Relaxed structures from a DFT study of the gas-phase addition RuO4 + N2H4 → RuO3(NH2NH)(OH)

They can include metastable forms and fragments. Learned potentials proposed many of the starting structures.

A free molecule (4 H, 2 N, 4 O and 1 Ru atoms, singlet), relaxed in ωB97X-D3(BJ):
11
pbc="F F F"
Ru -0.953 0.496 0.608
N 1.156 0.565 -0.015
H 1.57 -0.086 0.655
N 1.391 0.104 -1.215
H 0.957 0.638 -1.957
H 1.468 -0.899 -1.355
O -0.306 -1.29 0.475
H -1.1 -1.816 0.685
O -2.412 -0.334 0.949
O -1.233 1.312 -0.819
O -0.537 1.309 1.989
